Relaxed surfaces of MgCd3S4 (P-43m)

Miller indices refer to the conventional cell with roughly a = 5.9 Å. A slab's termination, or an adsorbate's site, needn't be the most stable one. Unless it was free, the lattice is the bulk crystal's, which may come from another functional.

A (110) slab (9 Cd, 3 Mg and 12 S atoms), relaxed in r2SCAN+rVV10 with the first 8 atoms held:
24
Lattice="5.7987 0 0 0 8.2006 0 0 0 24.6847" pbc="T T F"
Cd 0 0 11.29
S 4.387 2.104 11.29
Mg 0 4.1 11.29
S 4.387 6.097 11.29
Cd 2.899 2.05 13.34
S 1.412 4.1 13.287
Cd 2.899 6.15 13.34
S 1.412 0 13.394
S 4.304 1.993 7.041
S 4.304 6.208 7.041
Mg 5.481 0 7.572
Cd 5.421 4.1 7.605
S 1.443 0 9.204
Cd 2.948 2.052 9.161
Cd 2.948 6.148 9.161
S 1.444 4.1 9.317
Mg 0.009 0 15.44
S 4.42 2.011 15.372
S 4.42 6.19 15.372
Cd 0.069 4.1 15.481
Cd 2.541 2.031 17.001
Cd 2.541 6.17 17.001
S 1.271 0 17.505
S 1.385 4.1 17.627

A (100) slab (9 Cd, 3 Mg and 12 S atoms), relaxed in r2SCAN+rVV10:
24
Lattice="5.7987 0 0 0 5.7987 0 0 0 31.7762" pbc="T T F"
Cd 2.899 0 8.376
S 4.586 1.585 8.634
S 1.213 4.214 8.634
Mg 0 0 10.092
Cd 2.899 2.899 10.062
S 1.443 1.39 11.504
S 4.356 4.409 11.504
Cd 0 2.899 12.943
Cd 2.899 0 13.037
S 4.406 1.43 14.477
S 1.393 4.369 14.477
Mg 0 0 15.888
Cd 2.899 2.899 15.888
S 1.43 1.393 17.299
S 4.369 4.406 17.299
Cd 0 2.899 18.739
Cd 2.899 0 18.833
S 4.409 1.443 20.272
S 1.39 4.356 20.272
Mg 0 0 21.684
Cd 2.899 2.899 21.714
S 1.585 1.213 23.143
S 4.214 4.586 23.143
Cd 0 2.899 23.401

A (210) slab (12 Cd, 4 Mg and 16 S atoms), relaxed in r2SCAN+rVV10 with the first 14 atoms held:
32
Lattice="5.7987 0 0 0 12.9663 0 0 0 26.0497" pbc="T T F"
Cd 2.899 3.89 11.08
Mg 0 10.373 11.08
S 4.387 12.267 11.711
S 1.412 5.818 11.779
Cd 0 1.297 12.377
Cd 2.899 7.78 12.377
S 4.387 3.293 13.042
S 1.412 9.742 12.974
Mg 0 5.187 13.673
Cd 2.899 11.67 13.673
S 4.387 7.08 14.304
S 1.412 0.631 14.373
Cd 2.899 2.593 14.97
Cd 0 9.076 14.97
S 4.125 0.9 7.765
Cd 5.722 12.235 8.266
Mg 5.335 2.639 8.922
S 4.178 4.663 9.032
S 1.523 10.807 9.17
Cd 2.828 12.877 9.795
Cd 5.366 6.477 10.211
S 1.369 1.95 10.338
S 4.255 8.625 10.414
S 1.277 4.414 15.594
S 4.349 11.088 15.679
Cd 2.488 6.502 15.818
Mg 5.727 0.084 16.253
S 4.533 2.102 16.904
S 1.252 8.268 17.031
Cd 2.408 10.382 17.083
Cd 2.839 0.786 17.799
S 1.141 12.208 18.248

A (331) slab (24 Cd, 8 Mg and 32 S atoms), relaxed in r2SCAN+rVV10 with the first 27 atoms held:
64
Lattice="8.2006 0 0 4.1003 17.8729 0 0 0 24.086" pbc="T T F"
S 2.104 3.329 9.921
S 6.097 3.329 9.921
S 4.1 12.179 9.956
Mg 4.1 4.703 10.244
Cd 8.201 4.703 10.244
Cd 6.15 13.64 10.244
Cd 10.251 13.64 10.244
S 8.201 17.848 11.181
S 2.104 8.974 11.251
S 6.097 8.974 11.251
S 4.1 17.823 11.286
Cd 2.05 1.411 11.575
Cd 6.15 1.411 11.575
Mg 4.1 10.347 11.575
Cd 8.201 10.347 11.575
S 4.1 5.619 12.511
S 8.201 5.595 12.616
S 6.097 14.618 12.581
S 10.305 14.618 12.581
Cd 2.05 7.055 12.905
Cd 6.15 7.055 12.905
Mg 4.1 15.992 12.905
Cd 8.201 15.992 12.905
S 4.1 11.263 13.842
S 1.996 2.389 13.912
S 6.204 2.389 13.912
S 8.201 11.239 13.947
S 8.201 0.84 7.078
S 4.1 0.726 7.194
S 6.23 9.844 7.16
S 10.171 9.844 7.16
Cd 2.055 1.793 7.929
Cd 6.145 1.793 7.929
Cd 4.1 10.724 7.882
Mg 8.201 10.852 7.942
S 8.201 6.448 8.526
S 6.209 15.449 8.598
S 10.192 15.449 8.598
S 4.1 6.466 8.676
Cd 2.044 7.825 8.67
Cd 6.157 7.825 8.67
Cd 4.1 16.731 8.66
Mg 8.201 16.751 8.775
S 8.201 12.206 9.955
Cd 4.1 3.794 14.237
Mg 8.201 3.759 14.223
Cd 6.159 12.722 14.232
Cd 10.242 12.722 14.232
Cd 2.04 0.255 15.023
Cd 6.161 0.255 15.023
Cd 4.1 9.168 15.024
Mg 8.201 9.189 15.058
S 4.1 16.765 15.318
S 2 7.95 15.458
S 6.2 7.95 15.458
S 8.201 16.838 15.48
Cd 2.044 5.635 16.397
Cd 6.156 5.635 16.397
Cd 4.1 14.494 16.44
Mg 8.201 14.616 16.43
S 8.201 4.337 16.604
S 4.1 4.384 16.737
S 6.226 13.369 16.719
S 10.175 13.369 16.719

A (110) slab (18 Cd, 6 Mg and 24 S atoms), relaxed in r2SCAN+rVV10:
48
Lattice="8.2006 0 0 0 11.5974 0 0 0 26.7888" pbc="T T F"
S 0 10.143 7.032
S 4.1 10.237 7.174
Cd 2.051 9.101 7.767
Cd 6.15 9.101 7.767
Cd 0 0.21 8.982
Mg 4.1 0.164 9.094
S 2.11 1.525 9.088
S 6.091 1.525 9.088
S 2.097 7.076 9.297
S 6.103 7.076 9.297
Mg 4.1 5.88 9.828
Cd 0 5.927 9.935
S 4.1 10.155 11.121
Cd 2.049 2.648 11.248
Cd 6.151 2.648 11.248
S 0 10.17 11.176
Cd 2.042 8.716 11.408
Cd 6.159 8.716 11.408
S 4.1 4.197 11.469
S 0 4.177 11.619
Mg 0 11.478 13.228
Cd 4.1 11.487 13.259
S 1.993 1.307 13.431
S 6.208 1.307 13.431
S 1.993 7.106 13.358
S 6.208 7.106 13.358
Cd 4.1 5.688 13.53
Mg 0 5.679 13.561
S 0 9.976 15.17
S 4.1 9.996 15.32
Cd 2.042 2.917 15.381
Cd 6.159 2.917 15.381
Cd 2.049 8.447 15.541
Cd 6.151 8.447 15.541
S 0 4.371 15.613
S 4.1 4.356 15.668
Cd 0 0.129 16.854
Mg 4.1 0.082 16.961
S 2.097 1.277 17.491
S 6.103 1.277 17.491
Mg 4.1 5.963 17.695
S 2.11 7.324 17.701
S 6.091 7.324 17.701
Cd 0 6.009 17.807
Cd 2.051 3.303 19.021
Cd 6.15 3.303 19.021
S 4.1 4.438 19.615
S 0 4.345 19.757
